Relaxed structures from a DFT study of RuCpEt(CO)2 adsorbed on TiN(111), with a full layer of O in the places of the next N

They can include metastable forms and reference structures, such as a clean host or a free molecule. Learned potentials proposed many of the starting structures, and made any amorphous part.

A slab (C9H10N36O26RuTi48), relaxed in r2SCAN+rVV10 with the first 48 atoms held:
130
Lattice="10.3475 0 0 -5.1737 8.9612 0 0 0 30" pbc="T T F"
O 1.725 0 5
O 6.898 0 5
O -0.862 1.494 5
O 4.311 1.494 5
O 1.725 2.987 5
O 6.898 2.987 5
O -0.862 4.481 5
O 4.311 4.481 5
O -3.449 5.974 5
O 1.725 5.974 5
O -0.862 7.468 5
O 4.311 7.468 5
Ti 3.449 0 5.95
Ti 8.623 0 5.95
Ti 0.862 1.494 5.95
Ti 6.036 1.494 5.95
Ti -1.725 2.987 5.95
Ti 3.449 2.987 5.95
Ti 0.862 4.481 5.95
Ti 6.036 4.481 5.95
Ti -1.725 5.974 5.95
Ti 3.449 5.974 5.95
Ti -4.311 7.468 5.95
Ti 0.862 7.468 5.95
N 0 0 7.17
N 5.174 0 7.17
N 2.587 1.494 7.17
N 7.761 1.494 7.17
N 0 2.987 7.17
N 5.174 2.987 7.17
N -2.587 4.481 7.17
N 2.587 4.481 7.17
N 0 5.974 7.17
N 5.174 5.974 7.17
N -2.587 7.468 7.17
N 2.587 7.468 7.17
Ti 1.725 0 8.389
Ti 6.898 0 8.389
Ti -0.862 1.494 8.389
Ti 4.311 1.494 8.389
Ti 1.725 2.987 8.389
Ti 6.898 2.987 8.389
Ti -0.862 4.481 8.389
Ti 4.311 4.481 8.389
Ti -3.449 5.974 8.389
Ti 1.725 5.974 8.389
Ti -0.862 7.468 8.389
Ti 4.311 7.468 8.389
N 3.451 0.001 9.61
N 8.623 0.001 9.61
N 0.863 1.495 9.609
N 6.037 1.494 9.61
N -1.724 2.989 9.607
N 3.45 2.988 9.608
N 0.864 4.482 9.611
N 6.036 4.482 9.608
N -1.723 5.975 9.609
N 3.45 5.976 9.61
N -4.312 7.47 9.607
N 0.864 7.469 9.61
Ti 0.002 0 10.82
Ti 5.177 -0.001 10.821
Ti 2.588 1.498 10.818
Ti 7.763 1.499 10.821
Ti -0.002 2.989 10.819
Ti 5.174 2.991 10.819
Ti -2.585 4.481 10.819
Ti 2.591 4.481 10.819
Ti 0.002 5.979 10.821
Ti 5.176 5.979 10.82
Ti -2.59 7.469 10.816
Ti 2.586 7.47 10.823
N 1.726 0.002 12.056
N -0.861 1.496 12.059
N 4.312 1.498 12.057
N 1.727 2.99 12.057
N 6.901 2.988 12.057
N -0.86 4.48 12.057
N 4.31 4.482 12.059
N -3.448 5.977 12.054
N 1.724 5.979 12.063
N -0.857 7.471 12.059
N 4.312 7.469 12.059
N 1.724 8.96 12.063
Ti 3.453 0.007 13.293
Ti 8.632 0.013 13.296
Ti 0.865 1.504 13.299
Ti 6.047 1.507 13.3
Ti -1.719 3.001 13.307
Ti 3.459 2.998 13.315
Ti 0.869 4.491 13.3
Ti 6.042 4.491 13.285
Ti -1.72 5.987 13.285
Ti 3.462 5.983 13.301
Ti -4.305 7.478 13.299
Ti 0.872 7.479 13.338
O 5.17 0.004 14.225
O 2.586 1.497 14.215
O 7.762 1.497 14.23
O 0 2.987 14.23
O 5.173 2.988 14.229
O -2.585 4.483 14.231
O 2.588 4.478 14.229
O -0.003 5.971 14.224
O 5.179 5.978 14.233
O -2.588 7.467 14.229
O 2.589 7.468 14.231
O -5.169 8.96 14.235
H -3.207 5.564 16.221
H 2.125 0.217 16.326
H 4.418 1.187 16.646
H 3.192 2.449 16.745
O 0.407 7.437 16.864
H 5.433 7.519 16.905
C 3.565 1.539 17.231
C 6.923 5.896 17.223
C 2.472 0.492 17.323
C -0.617 7.514 17.388
C 6.009 6.912 17.588
H 1.615 0.884 17.878
H 3.94 1.831 18.215
Ru -2.247 7.576 18.269
C -2.857 5.359 18.422
H -2.131 4.563 18.477
C 6.015 7.033 19.005
C -3.416 6.059 19.516
H 5.411 7.707 19.591
C -1.473 8.517 19.657
O 4.171 0.113 20.549
H -3.189 5.892 20.558

A slab (C9H10N36O26RuTi48), relaxed in r2SCAN+rVV10 with the first 48 atoms held:
130
Lattice="10.3475 0 0 -5.1737 8.9612 0 0 0 30" pbc="T T F"
O 1.725 0 5
O 6.898 0 5
O -0.862 1.494 5
O 4.311 1.494 5
O 1.725 2.987 5
O 6.898 2.987 5
O -0.862 4.481 5
O 4.311 4.481 5
O -3.449 5.974 5
O 1.725 5.974 5
O -0.862 7.468 5
O 4.311 7.468 5
Ti 3.449 0 5.95
Ti 8.623 0 5.95
Ti 0.862 1.494 5.95
Ti 6.036 1.494 5.95
Ti -1.725 2.987 5.95
Ti 3.449 2.987 5.95
Ti 0.862 4.481 5.95
Ti 6.036 4.481 5.95
Ti -1.725 5.974 5.95
Ti 3.449 5.974 5.95
Ti -4.311 7.468 5.95
Ti 0.862 7.468 5.95
N 0 0 7.17
N 5.174 0 7.17
N 2.587 1.494 7.17
N 7.761 1.494 7.17
N 0 2.987 7.17
N 5.174 2.987 7.17
N -2.587 4.481 7.17
N 2.587 4.481 7.17
N 0 5.974 7.17
N 5.174 5.974 7.17
N -2.587 7.468 7.17
N 2.587 7.468 7.17
Ti 1.725 0 8.389
Ti 6.898 0 8.389
Ti -0.862 1.494 8.389
Ti 4.311 1.494 8.389
Ti 1.725 2.987 8.389
Ti 6.898 2.987 8.389
Ti -0.862 4.481 8.389
Ti 4.311 4.481 8.389
Ti -3.449 5.974 8.389
Ti 1.725 5.974 8.389
Ti -0.862 7.468 8.389
Ti 4.311 7.468 8.389
N 3.449 0.002 9.61
N 8.624 0.002 9.61
N 0.863 1.495 9.611
N 6.036 1.495 9.61
N -1.723 2.989 9.609
N 3.449 2.988 9.609
N 0.864 4.482 9.61
N 6.037 4.482 9.608
N -1.723 5.976 9.608
N 3.45 5.976 9.609
N -4.311 7.47 9.608
N 0.864 7.469 9.608
Ti 0.002 0.001 10.821
Ti 5.175 0.002 10.819
Ti 2.588 1.497 10.821
Ti 7.761 1.499 10.818
Ti 0 2.991 10.823
Ti 5.174 2.991 10.818
Ti -2.585 4.483 10.819
Ti 2.589 4.483 10.819
Ti 0.002 5.977 10.819
Ti 5.177 5.978 10.82
Ti -2.587 7.47 10.818
Ti 2.587 7.47 10.819
N 1.725 0.004 12.062
N 6.899 0.003 12.058
N -0.859 1.496 12.061
N 4.314 1.497 12.058
N 1.725 2.988 12.062
N 6.901 2.989 12.057
N -0.859 4.481 12.057
N 4.312 4.482 12.057
N -3.449 5.979 12.055
N 1.724 5.976 12.058
N -0.86 7.473 12.056
N 4.313 7.471 12.058
Ti 3.455 0.007 13.302
Ti 8.628 0.012 13.299
Ti 0.871 1.506 13.321
Ti 6.041 1.507 13.303
Ti -1.72 3.003 13.308
Ti 3.457 3.002 13.306
Ti 0.871 4.495 13.304
Ti 6.043 4.492 13.29
Ti -1.716 5.983 13.279
Ti 3.458 5.986 13.292
Ti -4.304 7.477 13.304
Ti 0.868 7.477 13.307
O 5.176 0.001 14.23
O 2.595 1.496 14.22
O 7.76 1.498 14.224
O -0.002 2.989 14.231
O 5.174 2.991 14.231
O -2.587 4.484 14.229
O 2.591 4.483 14.232
O 0 5.978 14.23
O 5.177 5.974 14.234
O -2.586 7.467 14.232
O 2.582 7.47 14.219
O 5.171 8.96 14.23
H -3.043 5.994 16.219
H 3.997 7.196 16.279
H 8.849 0.699 16.699
H 2.131 8.816 16.66
O 1.38 1.017 16.898
H 4.962 4.899 16.926
C 6.942 5.869 17.226
C 3.076 8.905 17.212
C 3.784 7.567 17.283
C 1.027 0.053 17.424
C 5.716 5.272 17.604
H 3.155 6.828 17.786
H 8.009 0.335 18.202
Ru 5.68 7.463 18.29
C -2.715 6.255 18.42
H -1.747 6.728 18.466
C 5.619 5.303 19.022
C 6.818 5.908 19.522
H 4.808 4.911 19.614
C 4.96 8.455 19.674
O 9.709 0.091 20.563
H -3.293 6.072 20.562

A slab (C9H10N36O26RuTi48), relaxed in r2SCAN+rVV10 with the first 48 atoms held:
130
Lattice="10.3475 0 0 -5.1737 8.9612 0 0 0 30" pbc="T T F"
O 1.725 0 5
O 6.898 0 5
O -0.862 1.494 5
O 4.311 1.494 5
O 1.725 2.987 5
O 6.898 2.987 5
O -0.862 4.481 5
O 4.311 4.481 5
O -3.449 5.974 5
O 1.725 5.974 5
O -0.862 7.468 5
O 4.311 7.468 5
Ti 3.449 0 5.95
Ti 8.623 0 5.95
Ti 0.862 1.494 5.95
Ti 6.036 1.494 5.95
Ti -1.725 2.987 5.95
Ti 3.449 2.987 5.95
Ti 0.862 4.481 5.95
Ti 6.036 4.481 5.95
Ti -1.725 5.974 5.95
Ti 3.449 5.974 5.95
Ti -4.311 7.468 5.95
Ti 0.862 7.468 5.95
N 0 0 7.17
N 5.174 0 7.17
N 2.587 1.494 7.17
N 7.761 1.494 7.17
N 0 2.987 7.17
N 5.174 2.987 7.17
N -2.587 4.481 7.17
N 2.587 4.481 7.17
N 0 5.974 7.17
N 5.174 5.974 7.17
N -2.587 7.468 7.17
N 2.587 7.468 7.17
Ti 1.725 0 8.389
Ti 6.898 0 8.389
Ti -0.862 1.494 8.389
Ti 4.311 1.494 8.389
Ti 1.725 2.987 8.389
Ti 6.898 2.987 8.389
Ti -0.862 4.481 8.389
Ti 4.311 4.481 8.389
Ti -3.449 5.974 8.389
Ti 1.725 5.974 8.389
Ti -0.862 7.468 8.389
Ti 4.311 7.468 8.389
N 3.45 0.002 9.609
N 8.624 0.002 9.611
N 0.863 1.495 9.61
N 6.037 1.494 9.609
N -1.724 2.988 9.608
N 3.45 2.989 9.609
N 0.864 4.482 9.61
N 6.036 4.482 9.609
N -1.724 5.975 9.608
N 3.45 5.976 9.61
N -4.311 7.47 9.608
N 0.864 7.469 9.609
Ti 0.003 0.002 10.822
Ti 5.175 0.001 10.819
Ti 2.588 1.497 10.819
Ti 7.762 1.497 10.821
Ti -0.001 2.991 10.819
Ti 5.175 2.988 10.819
Ti -2.585 4.482 10.818
Ti 2.59 4.483 10.82
Ti 0 5.978 10.818
Ti 5.176 5.978 10.821
Ti -2.587 7.47 10.82
Ti 2.587 7.47 10.82
N 1.725 0.002 12.059
N 6.9 0.002 12.06
N -0.862 1.494 12.06
N 4.314 1.497 12.058
N 1.726 2.99 12.058
N 6.9 2.987 12.057
N -0.86 4.481 12.056
N 4.309 4.484 12.059
N -3.449 5.978 12.055
N 1.726 5.976 12.06
N -0.859 7.471 12.056
N 4.312 7.469 12.063
Ti 3.455 0.01 13.291
Ti 8.631 0.011 13.31
Ti 0.87 1.506 13.302
Ti 6.041 1.504 13.303
Ti -1.719 2.999 13.303
Ti 3.459 2.999 13.308
Ti 0.867 4.495 13.303
Ti 6.044 4.489 13.284
Ti -1.717 5.985 13.283
Ti 3.461 5.988 13.315
Ti -4.301 7.478 13.309
Ti 0.865 7.48 13.305
O 0.005 0.002 14.229
O 2.589 1.501 14.22
O 7.762 1.495 14.231
O 0 2.991 14.225
O 5.174 2.988 14.23
O -2.587 4.481 14.227
O 2.587 4.481 14.23
O -0.002 5.977 14.231
O 5.179 5.972 14.232
O -2.584 7.464 14.232
O 2.581 7.468 14.221
O -0.002 8.96 14.233
H 2.182 0.081 16.249
H -2.916 5.413 16.32
H 1.305 2.383 16.654
H -0.011 1.215 16.754
H -1.122 7.34 16.828
O 3.977 7.464 16.887
C 0.924 1.528 17.226
C 1.945 0.409 17.261
C -2.645 5.786 17.295
C 4.997 7.519 17.423
C -1.683 6.787 17.568
H 2.873 0.756 17.726
H 0.68 1.895 18.225
Ru -3.718 7.553 18.298
C 7.174 5.328 18.544
H 6.427 4.56 18.672
C -1.621 6.978 18.976
H -0.97 7.661 19.499
C -2.544 6.063 19.575
C -4.444 8.562 19.666
O 0.289 0.198 20.547
H -2.73 5.957 20.633

A slab (C9H10N36O26RuTi48), relaxed in r2SCAN+rVV10 with the first 48 atoms held:
130
Lattice="10.3475 0 0 -5.1737 8.9612 0 0 0 30" pbc="T T F"
O 1.725 0 5
O 6.898 0 5
O -0.862 1.494 5
O 4.311 1.494 5
O 1.725 2.987 5
O 6.898 2.987 5
O -0.862 4.481 5
O 4.311 4.481 5
O -3.449 5.974 5
O 1.725 5.974 5
O -0.862 7.468 5
O 4.311 7.468 5
Ti 3.449 0 5.95
Ti 8.623 0 5.95
Ti 0.862 1.494 5.95
Ti 6.036 1.494 5.95
Ti -1.725 2.987 5.95
Ti 3.449 2.987 5.95
Ti 0.862 4.481 5.95
Ti 6.036 4.481 5.95
Ti -1.725 5.974 5.95
Ti 3.449 5.974 5.95
Ti -4.311 7.468 5.95
Ti 0.862 7.468 5.95
N 0 0 7.17
N 5.174 0 7.17
N 2.587 1.494 7.17
N 7.761 1.494 7.17
N 0 2.987 7.17
N 5.174 2.987 7.17
N -2.587 4.481 7.17
N 2.587 4.481 7.17
N 0 5.974 7.17
N 5.174 5.974 7.17
N -2.587 7.468 7.17
N 2.587 7.468 7.17
Ti 1.725 0 8.389
Ti 6.898 0 8.389
Ti -0.862 1.494 8.389
Ti 4.311 1.494 8.389
Ti 1.725 2.987 8.389
Ti 6.898 2.987 8.389
Ti -0.862 4.481 8.389
Ti 4.311 4.481 8.389
Ti -3.449 5.974 8.389
Ti 1.725 5.974 8.389
Ti -0.862 7.468 8.389
Ti 4.311 7.468 8.389
N 3.45 0.001 9.609
N 8.624 0.002 9.61
N 0.863 1.496 9.61
N 6.037 1.495 9.609
N -1.724 2.988 9.61
N 3.45 2.989 9.61
N 0.863 4.482 9.61
N 6.036 4.482 9.609
N -1.724 5.975 9.608
N 3.45 5.976 9.61
N -4.311 7.469 9.609
N 0.864 7.468 9.608
Ti 0.003 0.003 10.822
Ti 5.176 0.002 10.818
Ti 2.588 1.496 10.819
Ti 7.761 1.496 10.819
Ti 0.001 2.99 10.821
Ti 5.176 2.988 10.82
Ti -2.586 4.483 10.82
Ti 2.588 4.484 10.819
Ti 0 5.977 10.82
Ti 5.175 5.977 10.82
Ti -2.584 7.468 10.818
Ti 2.589 7.47 10.82
N 1.723 0.004 12.057
N 6.901 0.004 12.058
N -0.86 1.496 12.06
N 4.314 1.498 12.056
N 1.725 2.989 12.062
N 6.9 2.99 12.059
N -0.86 4.482 12.059
N 4.312 4.481 12.059
N -3.449 5.976 12.057
N 1.726 5.974 12.059
N -0.86 7.47 12.054
N 4.312 7.47 12.06
Ti 3.454 0.009 13.282
Ti 8.628 0.012 13.304
Ti 0.871 1.508 13.317
Ti 6.042 1.503 13.301
Ti -1.721 3 13.302
Ti 3.457 2.999 13.309
Ti 0.868 4.497 13.311
Ti 6.044 4.492 13.3
Ti -1.719 5.986 13.292
Ti 3.458 5.988 13.304
Ti -4.301 7.479 13.299
Ti 0.868 7.479 13.293
O 0.003 0.006 14.225
O 5.174 0.001 14.23
O 2.593 1.491 14.222
O 7.761 1.495 14.231
O -0.001 2.989 14.227
O 5.174 2.987 14.23
O -2.587 4.484 14.235
O 2.589 4.482 14.228
O -0.002 5.978 14.232
O 5.173 5.971 14.226
O -2.583 7.468 14.23
O 2.586 7.468 14.227
H -0.848 8.134 16.25
H 5.923 7.431 16.252
H 3.499 7.769 16.726
H -2.329 5.958 16.777
H 9.517 0.349 16.854
O 1.514 2.11 16.958
C -1.134 7.781 17.227
C 5.58 7.571 17.278
C 4.26 8.315 17.297
C 1.728 1.092 17.456
C -1.896 6.623 17.51
H 5.463 6.579 17.724
Ru -3.075 8.435 18.281
H 3.875 8.438 18.312
C -0.776 8.391 18.472
H 4.988 0.325 18.591
C -2.037 6.513 18.921
H -2.549 5.726 19.452
C -1.332 7.611 19.511
C -4.183 8.888 19.688
O 0.334 0.203 20.593
H -1.246 7.809 20.568

A slab (C9H10N36O26RuTi48), relaxed in r2SCAN+rVV10 with the first 48 atoms held:
130
Lattice="10.3475 0 0 -5.1737 8.9612 0 0 0 30" pbc="T T F"
O 1.725 0 5
O 6.898 0 5
O -0.862 1.494 5
O 4.311 1.494 5
O 1.725 2.987 5
O 6.898 2.987 5
O -0.862 4.481 5
O 4.311 4.481 5
O -3.449 5.974 5
O 1.725 5.974 5
O -0.862 7.468 5
O 4.311 7.468 5
Ti 3.449 0 5.95
Ti 8.623 0 5.95
Ti 0.862 1.494 5.95
Ti 6.036 1.494 5.95
Ti -1.725 2.987 5.95
Ti 3.449 2.987 5.95
Ti 0.862 4.481 5.95
Ti 6.036 4.481 5.95
Ti -1.725 5.974 5.95
Ti 3.449 5.974 5.95
Ti -4.311 7.468 5.95
Ti 0.862 7.468 5.95
N 0 0 7.17
N 5.174 0 7.17
N 2.587 1.494 7.17
N 7.761 1.494 7.17
N 0 2.987 7.17
N 5.174 2.987 7.17
N -2.587 4.481 7.17
N 2.587 4.481 7.17
N 0 5.974 7.17
N 5.174 5.974 7.17
N -2.587 7.468 7.17
N 2.587 7.468 7.17
Ti 1.725 0 8.389
Ti 6.898 0 8.389
Ti -0.862 1.494 8.389
Ti 4.311 1.494 8.389
Ti 1.725 2.987 8.389
Ti 6.898 2.987 8.389
Ti -0.862 4.481 8.389
Ti 4.311 4.481 8.389
Ti -3.449 5.974 8.389
Ti 1.725 5.974 8.389
Ti -0.862 7.468 8.389
Ti 4.311 7.468 8.389
N 8.628 0.001 9.614
N 0.861 1.488 9.616
N 6.037 1.494 9.617
N -1.717 2.975 9.595
N 3.456 2.999 9.594
N 0.862 4.483 9.618
N 6.036 4.487 9.613
N -1.726 5.981 9.614
N 3.455 5.977 9.614
N -4.31 7.471 9.606
N 0.848 7.469 9.596
N -1.73 8.958 9.617
Ti 2.608 1.532 10.786
Ti 7.783 1.497 10.835
Ti -0.01 2.969 10.827
Ti 5.162 3.009 10.823
Ti -2.563 4.447 10.783
Ti 2.613 4.482 10.825
Ti -0.009 5.996 10.838
Ti 2.545 7.469 10.785
Ti -0.012 8.943 10.83
Ti 5.202 6.023 10.876
Ti -2.637 7.47 10.879
Ti -5.147 8.921 10.879
N 1.75 0.044 12.024
N -3.419 5.934 12.014
N 4.262 7.473 12.016
N -0.863 1.5 12.059
N 4.31 1.505 12.059
N 1.736 2.993 12.057
N 6.909 2.981 12.053
N -0.862 4.472 12.061
N 4.308 4.476 12.051
N 1.714 5.983 12.057
N -0.856 7.47 12.062
N 1.715 8.957 12.063
Ti 3.413 0.005 13.213
Ti 0.887 1.472 13.21
Ti 6.061 4.51 13.18
Ti -1.758 5.98 13.211
Ti 3.461 6.013 13.19
Ti 3.468 8.936 13.208
Ti 6.048 1.503 13.333
Ti 0.867 4.496 13.324
Ti -1.711 3.001 13.361
Ti 3.451 2.987 13.373
Ti 0.874 7.484 13.376
O 5.181 0.004 14.233
O 2.589 1.502 14.243
O 7.755 1.507 14.229
O -0.001 2.997 14.234
O 5.167 2.986 14.239
O 2.592 4.472 14.242
O 0.011 5.975 14.235
O 2.59 7.462 14.248
O 7.756 4.477 14.25
O 5.167 5.959 14.339
O -0.008 0.02 14.384
O -2.576 7.462 14.389
Ti 6.023 7.463 14.844
H 6.914 4.805 16.168
H 4.232 4.953 16.354
O 8.583 0.006 16.948
O 2.834 0.165 17.041
C 6.346 5.071 17.053
C 4.324 8.305 17.119
C 4.93 5.129 17.159
C -3.196 8.379 17.181
Ru 5.757 7.197 17.638
C 6.894 5.363 18.345
C 4.599 5.462 18.508
H -2.404 5.384 18.593
H 3.602 5.574 18.905
H 0.309 0.612 19.01
C 5.813 5.584 19.236
C -4.635 8.568 19.362
H 2.652 0.03 19.663
H 4.851 8.214 19.931
C -3.375 8.585 20.206
H 5.897 5.843 20.28
H -3.091 7.594 20.566
H 1.646 0.257 21.087

A slab (C9H10N36O26RuTi48), relaxed in rev-vdW-DF2 with the first 48 atoms held:
130
Lattice="10.362 0 0 -5.181 8.9737 0 0 0 30.042" pbc="T T F"
O 1.727 0 5.007
O 6.908 0 5.007
O -0.863 1.496 5.007
O 4.317 1.496 5.007
O 1.727 2.991 5.007
O 6.908 2.991 5.007
O -0.863 4.487 5.007
O 4.317 4.487 5.007
O -3.454 5.982 5.007
O 1.727 5.982 5.007
O -0.863 7.479 5.007
O 4.317 7.479 5.007
Ti 3.454 0 5.958
Ti 8.635 0 5.958
Ti 0.863 1.496 5.958
Ti 6.045 1.496 5.958
Ti -1.727 2.991 5.958
Ti 3.454 2.991 5.958
Ti 0.863 4.487 5.958
Ti 6.045 4.487 5.958
Ti -1.727 5.982 5.958
Ti 3.454 5.982 5.958
Ti -4.317 7.479 5.958
Ti 0.863 7.479 5.958
N 0 0 7.18
N 5.181 0 7.18
N 2.591 1.496 7.18
N 7.772 1.496 7.18
N 0 2.991 7.18
N 5.181 2.991 7.18
N -2.591 4.487 7.18
N 2.591 4.487 7.18
N 0 5.982 7.18
N 5.181 5.982 7.18
N -2.591 7.479 7.18
N 2.591 7.479 7.18
Ti 1.727 0 8.401
Ti 6.908 0 8.401
Ti -0.863 1.496 8.401
Ti 4.317 1.496 8.401
Ti 1.727 2.991 8.401
Ti 6.908 2.991 8.401
Ti -0.863 4.487 8.401
Ti 4.317 4.487 8.401
Ti -3.454 5.982 8.401
Ti 1.727 5.982 8.401
Ti -0.863 7.479 8.401
Ti 4.317 7.479 8.401
N 3.455 0.002 9.622
N 8.635 0.002 9.623
N 0.864 1.498 9.622
N 6.045 1.497 9.623
N -1.727 2.993 9.622
N 3.455 2.993 9.622
N 0.865 4.489 9.623
N 6.045 4.489 9.621
N -1.726 5.984 9.622
N 3.455 5.985 9.623
N -4.317 7.48 9.62
N 0.865 7.479 9.623
Ti 0.002 0.002 10.835
Ti 5.184 0.002 10.836
Ti 2.592 1.499 10.833
Ti 7.774 1.5 10.837
Ti 0 2.994 10.835
Ti 5.183 2.995 10.835
Ti -2.589 4.489 10.835
Ti 2.594 4.49 10.835
Ti 0.001 5.987 10.836
Ti 5.183 5.987 10.835
Ti -2.591 7.48 10.832
Ti 2.592 7.481 10.838
N 1.728 0.004 12.069
N 6.908 0.001 12.077
N -0.862 1.498 12.074
N 4.319 1.5 12.072
N 1.729 2.995 12.073
N 6.91 2.993 12.073
N -0.861 4.488 12.072
N 4.317 4.49 12.073
N -3.452 5.985 12.068
N 1.727 5.987 12.077
N -0.858 7.481 12.073
N 4.317 7.48 12.073
Ti 3.458 0.006 13.309
Ti 8.644 0.013 13.316
Ti 0.866 1.505 13.316
Ti 6.053 1.508 13.32
Ti -1.723 3.005 13.32
Ti 3.462 3.001 13.324
Ti 0.869 4.498 13.321
Ti 6.05 4.498 13.305
Ti -1.723 5.995 13.305
Ti 3.466 5.992 13.322
Ti -4.31 7.488 13.306
Ti 0.872 7.489 13.341
O 2.59 1.498 14.245
O 5.178 0.005 14.255
O 7.772 1.498 14.259
O 0.001 2.992 14.258
O 5.182 2.993 14.256
O -2.59 4.492 14.261
O 2.592 4.486 14.258
O -0.003 5.981 14.254
O 5.186 5.986 14.261
O -2.591 7.479 14.258
O 2.594 7.479 14.259
O -5.177 8.973 14.263
H -3.143 5.577 16.337
H 2.225 0.299 16.392
H 4.539 1.215 16.815
H 3.329 2.512 16.845
H 5.523 7.626 16.805
O 0.425 7.414 17.045
C -3.428 5.963 17.311
C 2.535 0.576 17.409
C 3.662 1.594 17.363
C -0.614 7.532 17.547
C 6.03 7.03 17.561
H 1.658 0.991 17.929
H 3.998 1.893 18.366
Ru -2.28 7.65 18.384
C -2.975 5.458 18.577
H -2.283 4.633 18.723
C 5.93 7.213 18.975
H 5.302 7.938 19.485
C -3.592 6.23 19.598
C -1.535 8.579 19.809
O 4.09 0.152 20.731
H -3.454 6.099 20.668

A slab (C9H10N36O26RuTi48), relaxed in vdW-DF2 with the first 48 atoms held:
130
Lattice="10.6041 0 0 -5.3021 9.1834 0 0 0 30.744" pbc="T T F"
O 1.768 0 5.124
O 7.069 0 5.124
O -0.883 1.531 5.124
O 4.418 1.531 5.124
O 1.768 3.061 5.124
O 7.069 3.061 5.124
O -0.883 4.592 5.124
O 4.418 4.592 5.124
O -3.535 6.122 5.124
O 1.768 6.122 5.124
O -0.883 7.653 5.124
O 4.418 7.653 5.124
Ti 3.534 0 6.098
Ti 8.837 0 6.098
Ti 0.883 1.531 6.098
Ti 6.186 1.531 6.098
Ti -1.768 3.061 6.098
Ti 3.534 3.061 6.098
Ti 0.883 4.592 6.098
Ti 6.186 4.592 6.098
Ti -1.768 6.122 6.098
Ti 3.534 6.122 6.098
Ti -4.418 7.653 6.098
Ti 0.883 7.653 6.098
N 0 0 7.348
N 5.302 0 7.348
N 2.651 1.531 7.348
N 7.953 1.531 7.348
N 0 3.061 7.348
N 5.302 3.061 7.348
N -2.651 4.592 7.348
N 2.651 4.592 7.348
N 0 6.122 7.348
N 5.302 6.122 7.348
N -2.651 7.653 7.348
N 2.651 7.653 7.348
Ti 1.768 0 8.597
Ti 7.069 0 8.597
Ti -0.883 1.531 8.597
Ti 4.418 1.531 8.597
Ti 1.768 3.061 8.597
Ti 7.069 3.061 8.597
Ti -0.883 4.592 8.597
Ti 4.418 4.592 8.597
Ti -3.535 6.122 8.597
Ti 1.768 6.122 8.597
Ti -0.883 7.653 8.597
Ti 4.418 7.653 8.597
N -1.767 3.063 9.832
N 3.535 3.062 9.833
N -4.419 7.654 9.83
N 0.886 7.654 9.834
N 3.536 0.002 9.852
N 8.836 0.001 9.853
N 0.884 1.532 9.852
N 6.187 1.531 9.853
N 0.885 4.593 9.853
N 6.186 4.593 9.851
N -1.766 6.123 9.851
N 3.535 6.124 9.853
Ti 2.667 1.56 11.093
Ti 7.971 1.56 11.091
Ti -0.029 3.064 11.088
Ti 5.274 3.064 11.089
Ti -2.635 4.568 11.087
Ti 2.669 4.569 11.088
Ti 0.017 6.153 11.094
Ti 5.319 6.151 11.091
Ti -2.681 7.655 11.082
Ti 2.622 7.655 11.095
Ti -5.286 9.161 11.089
Ti 0.017 9.159 11.092
N 4.414 1.545 12.35
N -3.539 6.134 12.345
N -3.54 9.175 12.35
N -0.888 1.543 12.352
N 1.78 3.064 12.351
N 7.084 3.062 12.35
N -0.888 4.581 12.35
N 4.412 4.583 12.354
N 1.762 6.137 12.357
N -0.867 7.656 12.351
N 4.432 7.654 12.351
N 1.761 9.172 12.359
Ti 3.534 0.004 13.561
Ti 8.845 0.013 13.572
Ti 0.889 1.539 13.574
Ti 6.195 1.539 13.568
Ti 0.891 4.599 13.568
Ti 6.188 4.601 13.566
Ti -1.764 6.133 13.554
Ti 3.549 6.127 13.574
Ti -1.762 3.072 13.778
Ti 3.544 3.069 13.785
Ti -4.413 7.666 13.758
Ti 0.894 7.66 13.827
O 2.659 1.547 14.562
O 7.963 1.549 14.571
O -0.014 3.062 14.573
O 5.291 3.063 14.571
O -2.642 4.583 14.572
O 2.659 4.579 14.571
O 0.002 6.134 14.567
O 5.319 6.139 14.573
O -2.665 7.651 14.569
O 2.644 7.654 14.574
O -5.291 9.171 14.575
O 0.003 9.175 14.572
H -3.061 5.689 16.652
H 2.515 0.144 16.807
H 4.813 1.15 17.107
H 3.572 2.398 17.223
O 0.726 7.514 17.264
H 5.868 7.627 17.487
C 3.963 1.491 17.704
C -3.233 5.986 17.673
C 2.865 0.429 17.799
C -0.29 7.604 17.821
C 6.471 6.993 18.12
H 2.015 0.8 18.377
H 4.339 1.785 18.687
H -1.924 4.568 18.826
C -2.636 5.377 18.835
Ru -1.941 7.673 18.757
C 6.529 7.048 19.546
C -3.154 6.029 19.984
H 5.943 7.69 20.184
C -1.158 8.612 20.203
H -2.905 5.803 21.008
O -0.7 9.15 21.124
